LaCdIn2Al4 (P4/mmm)

LaCdIn2Al4 was built from LaAuGa2Al4 (P4/mmm; itself a constructed crystal) by replacing Au by Cd, then replacing Ga by In.

Method
r2SCAN: meta-GGA DFT (VASP), gave the structure
HSE06: hybrid DFT (VASP), at the r2SCAN geometry
PBEsol: plane-wave DFT (VASP), relaxed for itself
PET-OMAD-S: machine-learned potential, relaxed for itself

Computing times, on virtual CPUs of a shared Intel Xeon server
Method | k-points | One run
r2SCAN (VASP) | 9×9×5 | not given
r2SCAN (GPAW) | 9×9×5 | 2 min on 8 CPUs
PBEsol (VASP) | 9×9×5 | not given
rSCAN (GPAW) | 9×9×5 | 3.7 min on 4 CPUs
HSE06 (VASP) | 8×8×4 | not given
PET-OMAD-S | n/a | under 1 s on 1 CPU
One run is the wall time to compute the 8-atom cell from scratch, at fixed geometry with those k-points, plus any analysis of its bands, orbitals and charges, which differs between methods. HSE06 (VASP) takes its exact exchange from every second k-point along each axis.

A machine-learned potential finds that this structure, once disturbed, distorts and gains at least 19 meV per atom. HSE06 tends to make a metal's bands too wide and its moments too large, so a GGA is often nearer to measurement. The density of states is a broadened average over interpolated bands, and can be 20% or more from the value at the Fermi level itself.

Structure
The crystal is tetragonal, P4/mmm (No. 123), with a = 4.798 Å, c = 8.076 Å. Its sites are Al 4i (0, 1/2, 0.331); In 2h (1/2, 1/2, 0.168); La 1a (0, 0, 0); Cd 1b (0, 0, 1/2).

Stability
At 0 K, PBEsol finds it unstable, with imaginary vibration at the zone centre (down to 37i cm⁻¹).

Properties
Method | Formation energy (eV/atom) | Volume per atom (Å³) | Density of states within 0.4 eV of E_F (states/eV per atom)
r2SCAN | −0.128 | 23.24 | 0.35
HSE06 | n/a | n/a | 0.30
PBEsol | −0.087 | 22.73 | 0.39
PET-OMAD-S | −0.032 | 22.95 | n/a

It has no band gap in r2SCAN. It has none in HSE06 either.